Relaxed crystal structures

ScVO4 (P2/c), relaxed in HSE06:
{"group": "P2/c", "cell": {"a": 4.735, "b": 5.28, "c": 4.93, "beta": 96.98}, "sites": [["Sc", "2e", 0, 0.2516, 0.25], ["V", "2f", 0.5, 0.697, 0.25], ["O", "4g", 0.2539, 0.1024, 0.5959], ["O", "4g", 0.2664, 0.4196, -0.0017]]}

ScAsO4 (P2/c), no spin, relaxed in HSE06:
{"group": "P2/c", "cell": {"a": 4.655, "b": 5.395, "c": 4.912, "beta": 94.57}, "sites": [["Sc", "2e", 0, 0.1773, 0.25], ["As", "2f", 0.5, 0.656, 0.25], ["O", "4g", 0.249, 0.1285, 0.6091], ["O", "4g", 0.2905, 0.4012, 0.0515]]}

ScAsO4 (P2/c), relaxed in HSE06:
{"group": "P2/c", "cell": {"a": 4.655, "b": 5.395, "c": 4.912, "beta": 94.57}, "sites": [["Sc", "2e", 0, 0.1773, 0.25], ["As", "2f", 0.5, 0.656, 0.25], ["O", "4g", 0.249, 0.1285, 0.6091], ["O", "4g", 0.2905, 0.4012, 0.0515]]}
